Relaxed point defects in Sc12Co2Si2SnOs (Immm)

Each is one defect in a periodic cell, named by the atoms that it adds and removes. Nearby atoms may have rearranged, and its site needn't be the most stable one. Unless it was free, the lattice is the bulk crystal's, which may come from another functional.

One Sc vacancy (Co8Os4Sc47Si8Sn4, net moment 0.8 μB), relaxed in r2SCAN:
71
Lattice="8.8723 8.5585 0 0 -8.5585 9.605 17.7446 -17.117 19.2101" pbc="T T T"
Sc 8.948 6.083 2.119
Sc 4.337 1.679 2.675
Co 4.45 -3.191 4.805
Sc 6.764 -1.554 4.796
Sc 6.764 1.554 4.796
Sn 8.871 4.274 4.804
Si 8.876 0 5.976
Sc 2.593 -4.289 6.545
Sc 6.276 -4.283 6.525
Sc 13.322 1.722 6.905
Sc 8.877 -2.545 7.503
Sc 10.723 0 7.884
Si 4.438 -4.289 8.444
Co 8.863 -7.478 9.604
Sc 6.517 -5.855 9.605
Sc 11.209 -5.816 9.603
Os 8.895 -4.264 9.623
Sc 6.563 -2.734 9.631
Sc 11.24 -2.665 9.626
Co 8.765 -1.105 9.563
Sn 13.322 0 9.566
Si 13.307 -4.255 10.778
Sc 6.995 -8.559 11.343
Sc 10.71 -8.559 11.332
Sc 8.867 -6.008 11.713
Sc 17.74 -2.551 11.713
Sc 4.337 -10.237 12.281
Sc 13.305 -6.821 12.298
Sc 11.462 -4.306 12.687
Sc 15.161 -4.255 12.667
Si 8.863 -8.559 13.236
Sn 8.871 -12.833 14.409
Co 13.298 -11.76 14.407
Sc 10.966 -10.109 14.41
Sc 15.686 -10.117 14.373
Os 13.324 -8.559 14.393
Sc 10.966 -7.008 14.41
Sc 15.686 -7 14.373
Co 13.298 -5.357 14.407
Si 17.748 -8.559 15.528
Sc 11.466 -12.828 16.15
Sc 15.148 -12.834 16.13
Sc 13.322 -10.281 16.51
Sc 22.183 -6.823 16.547
Sc 8.87 -14.56 17.105
Sc 17.743 -11.116 17.105
Sc 15.926 -8.559 17.449
Sc 19.574 -8.559 17.461
Si 13.31 -12.828 18.049
Sn 13.293 -17.117 19.218
Co 17.637 -16.012 19.168
Sc 20.112 -14.452 19.231
Sc 15.436 -14.383 19.236
Os 17.767 -12.853 19.228
Sc 15.389 -11.262 19.21
Sc 20.082 -11.301 19.208
Co 17.735 -9.639 19.21
Si 22.179 -12.862 20.383
Sc 15.874 -17.117 20.957
Sc 17.82 -14.642 21.329
Sc 13.305 -18.854 21.903
Sc 24.033 -12.862 22.272
Sc 20.335 -12.811 22.292
Si 17.84 -17.117 22.767
Sc 19.848 -18.671 24.024
Os 22.192 -17.117 24.045
Sc 19.848 -15.563 24.024
Co 22.194 -13.926 24.015
Sc 22.183 -18.853 26.152
Sc 17.749 -23.131 26.713
Sc 24.79 -17.117 27.119

One Co vacancy (Co7Os4Sc48Si8Sn4, net moment 0.3 μB), relaxed in r2SCAN:
71
Lattice="8.8723 8.5585 0 0 -8.5585 9.605 17.7446 -17.117 19.2101" pbc="T T T"
Sc 1.86 -0.063 1.712
Sc 8.872 6.017 2.119
Sc 4.438 1.734 2.688
Co 4.436 -3.193 4.803
Sc 6.782 -1.549 4.798
Sc 6.782 1.562 4.829
Si 8.872 -0.004 6.008
Sc 6.282 -4.275 6.505
Sc 2.581 -4.276 6.551
Sc 13.31 1.734 6.917
Sc 8.872 -2.541 7.486
Sc 10.732 -0.063 7.893
Si 4.454 -4.254 8.433
Sn 4.448 -8.553 9.605
Co 8.872 -7.422 9.605
Sc 6.54 -5.824 9.605
Sc 11.205 -5.824 9.605
Os 8.872 -4.272 9.605
Sc 6.548 -2.716 9.605
Sc 11.197 -2.716 9.605
Co 8.872 -1.071 9.605
Si 13.29 -4.254 10.777
Sc 7.035 -8.54 11.344
Sc 10.709 -8.54 11.344
Sc 8.872 -5.991 11.729
Sc 17.745 -2.532 11.704
Sc 4.443 -10.288 12.311
Sc 13.307 -6.825 12.293
Sc 11.463 -4.275 12.706
Sc 15.163 -4.276 12.659
Si 8.872 -8.531 13.258
Co 13.308 -11.751 14.408
Sc 10.962 -10.108 14.403
Sc 15.655 -10.108 14.412
Os 13.308 -8.55 14.408
Sc 10.963 -6.996 14.434
Sc 15.654 -6.996 14.381
Co 13.308 -5.377 14.408
Sn 17.745 -4.303 14.37
Si 17.745 -8.531 15.557
Sc 11.463 -12.834 16.11
Sc 15.163 -12.834 16.156
Sc 13.315 -10.288 16.504
Sc 22.179 -6.825 16.522
Sc 8.872 -14.55 17.086
Sc 17.745 -11.091 17.111
Sc 15.908 -8.54 17.471
Sc 19.582 -8.54 17.471
Si 13.29 -12.812 18.038
Sn 13.297 -17.111 19.21
Sc 15.308 -14.323 19.21
Sc 20.181 -14.323 19.21
Os 17.745 -12.803 19.21
Sc 15.37 -11.234 19.21
Sc 20.12 -11.234 19.21
Co 17.745 -9.59 19.21
Si 22.199 -12.812 20.382
Sc 15.885 -17.18 20.922
Sc 17.745 -14.598 21.169
Sc 13.302 -18.847 21.916
Sc 20.326 -12.834 22.264
Sc 24.027 -12.834 22.311
Si 17.745 -17.121 22.807
Sn 17.745 -21.42 24.05
Sc 19.834 -18.666 24.017
Os 22.181 -17.109 24.013
Sc 19.835 -15.555 23.986
Co 22.181 -13.935 24.013
Sc 22.174 -18.847 26.109
Sc 17.745 -23.157 26.857
Sc 24.757 -17.18 27.103

One Os vacancy (Co8Os3Sc48Si8Sn4, net moment 0.6 μB), relaxed in r2SCAN:
71
Lattice="8.8723 8.5585 0 0 -8.5585 9.605 17.7446 -17.117 19.2101" pbc="T T T"
Sc 1.831 0 1.727
Sc 8.854 6.008 2.105
Sc 4.436 1.696 2.808
Sn 0 -4.279 4.803
Co 4.436 -3.273 4.803
Sc 6.889 -1.575 4.803
Sc 6.889 1.575 4.803
Si 8.895 0 5.975
Sc 2.601 -4.252 6.528
Sc 6.271 -4.252 6.528
Sc 13.308 1.73 6.929
Sc 8.891 -2.551 7.5
Sc 10.73 0 7.887
Si 4.436 -4.259 8.433
Sn 4.436 -8.559 9.649
Co 8.872 -7.472 9.605
Sc 6.522 -5.837 9.615
Sc 11.222 -5.837 9.595
Os 8.872 -4.279 9.605
Sc 6.522 -2.721 9.595
Sc 11.222 -2.721 9.615
Co 8.872 -1.086 9.605
Si 13.308 -4.259 10.778
Sc 7.042 -8.559 11.332
Sc 10.73 -8.559 11.323
Sc 8.891 -6.008 11.71
Sc 17.763 -2.551 11.71
Sc 13.308 -6.828 12.281
Sc 4.436 -10.255 12.413
Sc 11.473 -4.252 12.682
Sc 15.143 -4.252 12.682
Si 8.895 -8.559 13.235
Sn 8.872 -12.838 14.408
Co 13.308 -11.668 14.408
Sc 10.98 -10.114 14.408
Sc 15.637 -10.114 14.408
Os 13.308 -8.559 14.408
Sc 10.98 -7.003 14.408
Sc 15.637 -7.003 14.408
Co 13.308 -5.449 14.408
Si 17.722 -8.559 15.58
Sc 11.473 -12.865 16.133
Sc 15.143 -12.865 16.133
Sc 22.181 -6.862 16.402
Sc 13.308 -10.289 16.534
Sc 8.854 -14.566 17.105
Sc 17.726 -11.109 17.105
Sc 15.887 -8.559 17.492
Sc 19.575 -8.559 17.483
Si 13.308 -12.858 18.038
Co 17.745 -16.031 19.21
Sc 15.395 -14.396 19.2
Sc 20.095 -14.396 19.22
Os 17.745 -12.838 19.21
Sc 15.395 -11.28 19.22
Sc 20.095 -11.28 19.2
Co 17.745 -9.645 19.21
Sn 22.181 -8.559 19.166
Si 22.181 -12.858 20.383
Sc 15.887 -17.117 20.928
Sc 17.726 -14.566 21.315
Sc 13.308 -18.847 21.886
Sc 20.346 -12.865 22.287
Sc 24.016 -12.865 22.287
Si 17.722 -17.117 22.84
Sc 19.728 -18.692 24.013
Sc 19.728 -15.542 24.013
Co 22.181 -13.844 24.013
Sc 22.181 -18.813 26.007
Sc 17.763 -23.125 26.71
Sc 24.786 -17.117 27.088

One Sn vacancy (Co8Os4Sc48Si8Sn3, net moment 2.4 μB), relaxed in r2SCAN:
71
Lattice="8.8723 8.5585 0 0 -8.5585 9.605 17.7446 -17.117 19.2101" pbc="T T T"
Sc 1.841 -0.018 1.719
Sc 8.872 5.996 2.099
Sc 4.433 1.733 2.688
Sn 0 -4.279 4.803
Co 4.477 -3.179 4.803
Sc 6.747 -1.49 4.803
Os 4.436 0 4.803
Sc 6.781 1.584 4.803
Si 8.872 0.019 5.97
Sc 2.613 -4.279 6.521
Sc 6.28 -4.279 6.524
Sc 13.312 1.733 6.917
Sc 8.872 -2.51 7.511
Sc 10.713 0.018 7.886
Si 4.442 -4.279 8.436
Sn 4.436 -8.559 9.605
Co 8.872 -7.462 9.606
Sc 6.527 -5.837 9.599
Sc 11.217 -5.837 9.599
Os 8.872 -4.279 9.577
Sc 6.527 -2.722 9.599
Sc 11.217 -2.722 9.599
Co 8.872 -1.096 9.606
Si 13.315 -4.279 10.774
Sc 7.031 -8.54 11.324
Sc 10.713 -8.54 11.324
Sc 8.872 -5.996 11.704
Sc 17.745 -2.51 11.699
Sc 4.44 -10.292 12.293
Sc 13.312 -6.825 12.293
Sc 11.485 -4.279 12.689
Sc 15.152 -4.279 12.686
Si 8.872 -8.54 13.24
Co 13.268 -11.738 14.408
Sc 15.654 -10.143 14.408
Sc 10.998 -10.048 14.408
Os 13.308 -8.559 14.408
Sc 15.619 -7.069 14.408
Sc 10.963 -6.974 14.408
Co 13.349 -5.379 14.408
Si 17.745 -8.577 15.575
Sc 11.465 -12.838 16.129
Sc 15.131 -12.838 16.126
Sc 13.305 -10.292 16.522
Sc 22.177 -6.825 16.522
Sc 8.872 -14.607 17.116
Sc 17.745 -11.121 17.111
Sc 15.904 -8.577 17.491
Sc 19.586 -8.577 17.491
Si 13.302 -12.838 18.041
Sn 13.308 -17.117 19.21
Co 17.745 -16.021 19.209
Sc 15.4 -14.395 19.216
Sc 20.089 -14.395 19.216
Os 17.745 -12.838 19.238
Sc 15.4 -11.28 19.216
Sc 20.089 -11.28 19.216
Co 17.745 -9.655 19.209
Si 22.175 -12.838 20.379
Sc 15.904 -17.135 20.929
Sc 17.745 -14.607 21.304
Sc 13.305 -18.85 21.898
Sc 20.337 -12.838 22.291
Sc 24.004 -12.838 22.294
Si 17.745 -17.136 22.845
Sc 19.835 -18.701 24.013
Sc 19.87 -15.627 24.013
Co 22.14 -13.938 24.013
Sc 22.184 -18.85 26.127
Sc 17.745 -23.113 26.716
Sc 24.776 -17.099 27.096

One Si vacancy (Co8Os4Sc48Si7Sn4, net moment 2.1 μB), relaxed in r2SCAN:
71
Lattice="8.8723 8.5585 0 0 -8.5585 9.605 17.7446 -17.117 19.2101" pbc="T T T"
Sc 1.76 0 1.722
Sc 8.872 5.902 2.09
Sc 4.416 1.723 2.687
Co 4.44 -3.187 4.814
Sc 6.77 -1.547 4.806
Sc 6.77 1.547 4.806
Sn 8.872 4.248 4.802
Si 8.872 0 5.984
Sc 2.596 -4.294 6.538
Sc 6.277 -4.265 6.538
Sc 13.298 1.728 6.929
Sc 8.872 -2.548 7.505
Sc 10.688 0 7.928
Si 4.436 -4.279 8.446
Sn 4.427 -8.559 9.613
Co 8.872 -7.479 9.568
Sc 6.528 -5.85 9.588
Sc 11.217 -5.85 9.588
Os 8.872 -4.3 9.584
Sc 6.527 -2.72 9.62
Sc 11.217 -2.72 9.62
Co 8.872 -1.133 9.693
Si 13.308 -4.279 10.777
Sc 7.024 -8.559 11.321
Sc 10.72 -8.559 11.321
Sc 8.872 -6.036 11.695
Sc 17.745 -2.523 11.695
Sc 4.416 -10.281 12.292
Sc 13.329 -6.836 12.292
Sc 11.475 -4.307 12.692
Sc 15.142 -4.251 12.692
Si 8.872 -8.559 13.241
Sn 8.872 -12.806 14.407
Co 13.304 -11.746 14.419
Sc 15.608 -10.158 14.421
Sc 10.974 -10.105 14.411
Os 13.333 -8.559 14.418
Sc 10.974 -7.012 14.411
Sc 15.608 -6.959 14.421
Co 13.304 -5.371 14.419
Si 17.745 -8.559 15.331
Sc 15.149 -12.852 16.143
Sc 11.468 -12.823 16.143
Sc 13.298 -10.287 16.534
Sc 22.191 -6.83 16.534
Sc 8.872 -14.562 17.058
Sc 17.745 -11.114 17.058
Sc 15.943 -8.559 17.39
Sc 19.546 -8.559 17.39
Si 13.308 -12.838 18.051
Sn 13.318 -17.117 19.218
Sc 15.399 -14.397 19.225
Sc 20.09 -14.397 19.225
Os 17.745 -12.817 19.189
Sc 15.4 -11.267 19.193
Sc 20.089 -11.267 19.193
Co 17.745 -9.638 19.173
Co 17.745 -15.984 19.298
Si 22.181 -12.838 20.383
Sc 15.985 -17.117 20.933
Sc 17.745 -14.46 21.3
Sc 13.329 -18.84 21.897
Sc 24.014 -12.866 22.297
Sc 20.348 -12.81 22.297
Sc 19.881 -18.717 24.026
Os 22.156 -17.117 24.023
Sc 19.881 -15.517 24.026
Co 22.185 -13.93 24.025
Sc 22.191 -18.845 26.139
Sc 17.745 -23.128 26.715
Sc 24.801 -17.117 27.139
